Relaxed structures: Ta(110) on HfO2(111) (baddeleyite structure)

The metal film is strained to fit the substrate, and the learned potential PET-MAD placed it. DFT then relaxed the substrate's upper half and the film's two nearest planes, with the rest of the film rigid.

The substrate's slab alone (24 Hf and 48 O atoms), relaxed in r2SCAN+rVV10:
72
Lattice="7.2666 0 0 1.0642 13.4038 0 0 0 27.6882" pbc="T T F"
O 3.306 3.54 5.5
O 7.472 10.242 5.5
O 6.205 2.864 5.762
O 1.013 5.406 5.832
O 3.104 9.566 5.762
O 5.178 12.108 5.832
O 4.812 6.222 6.023
O 1.711 12.924 6.023
Hf 2.962 5.239 6.432
Hf 7.127 11.941 6.432
Hf 6.527 4.831 6.505
Hf 3.426 11.533 6.505
Hf 4.325 2.302 6.684
Hf 1.224 9.004 6.684
Hf 0.366 1.568 6.77
Hf 4.532 8.27 6.77
O 5.73 0.674 7.08
O 2.629 7.376 7.08
O 2.417 1.566 7.152
O 6.583 8.268 7.152
O 4.611 4.088 7.614
O 1.51 10.79 7.614
O 0.294 3.426 7.744
O 4.459 10.128 7.744
O 6.773 5.786 8.302
O 3.672 12.488 8.302
O 2.439 5.121 8.471
O 6.604 11.823 8.471
O 0.431 0.906 8.705
O 4.596 7.608 8.705
O 4.34 1.839 8.887
O 1.239 8.54 8.887
Hf 5.83 0.379 9.336
Hf 2.438 0.87 9.251
Hf 2.729 7.081 9.336
Hf 6.603 7.572 9.251
Hf 0.58 4.411 9.484
Hf 4.746 11.113 9.484
Hf 3.976 3.911 9.625
Hf 0.875 10.613 9.625
O 2.12 2.938 9.939
O 6.285 9.639 9.939
O 5.99 3.876 10.133
O 2.889 10.578 10.133
O 0.872 6.367 10.354
O 5.037 13.069 10.354
O 3.803 5.709 10.532
O 7.969 12.411 10.532
O 6.12 1.36 11.09
O 3.019 8.062 11.09
O 1.801 0.697 11.213
O 5.966 7.399 11.213
O 4.008 3.23 11.7
O 0.701 4.105 11.739
O 0.907 9.932 11.7
O 4.866 10.807 11.739
Hf 2.099 2.476 12.145
Hf 6.066 3.216 12.067
Hf 6.264 9.178 12.145
Hf 2.965 9.918 12.067
Hf 4.056 6.659 12.324
Hf 8.222 13.361 12.324
Hf 7.627 6.244 12.393
Hf 4.526 12.946 12.393
O 5.784 5.262 12.807
O 2.682 11.964 12.807
O 2.307 6.079 13.001
O 6.473 12.781 13.001
O 0.22 1.923 13.073
O 4.385 8.625 13.073
O 3.118 1.24 13.326
O 7.283 7.942 13.326

The strained film alone (52 Ta atoms), relaxed in r2SCAN+rVV10:
52
Lattice="7.2666 0 0 1.0642 13.4038 0 0 0 27.6882" pbc="T T F"
Ta 0.587 0.988 15.243
Ta 5.14 2.019 15.243
Ta 2.427 3.05 15.243
Ta 6.981 4.081 15.243
Ta 4.268 5.112 15.243
Ta 1.555 6.143 15.243
Ta 6.109 7.174 15.243
Ta 3.396 8.205 15.243
Ta 7.949 9.236 15.243
Ta 5.236 10.267 15.243
Ta 2.523 11.298 15.243
Ta 7.077 12.329 15.243
Ta 4.364 13.36 15.243
Ta 5.577 0.471 17.521
Ta 2.864 1.502 17.521
Ta 7.418 2.533 17.521
Ta 4.705 3.564 17.521
Ta 1.992 4.596 17.521
Ta 6.545 5.627 17.521
Ta 3.832 6.658 17.521
Ta 1.119 7.689 17.521
Ta 5.673 8.72 17.521
Ta 2.96 9.751 17.521
Ta 7.514 10.782 17.521
Ta 4.801 11.813 17.521
Ta 2.088 12.844 17.521
Ta 0.588 0.986 19.87
Ta 5.142 2.017 19.87
Ta 2.429 3.048 19.87
Ta 6.982 4.079 19.87
Ta 4.269 5.11 19.87
Ta 1.556 6.141 19.87
Ta 6.11 7.172 19.87
Ta 3.397 8.203 19.87
Ta 7.951 9.234 19.87
Ta 5.238 10.265 19.87
Ta 2.525 11.296 19.87
Ta 7.078 12.327 19.87
Ta 4.365 13.358 19.87
Ta 5.578 0.47 22.2
Ta 2.865 1.501 22.2
Ta 7.419 2.532 22.2
Ta 4.705 3.563 22.2
Ta 1.992 4.594 22.2
Ta 6.546 5.625 22.2
Ta 3.833 6.657 22.2
Ta 1.12 7.688 22.2
Ta 5.674 8.719 22.2
Ta 2.961 9.75 22.2
Ta 7.514 10.781 22.2
Ta 4.801 11.812 22.2
Ta 2.088 12.843 22.2
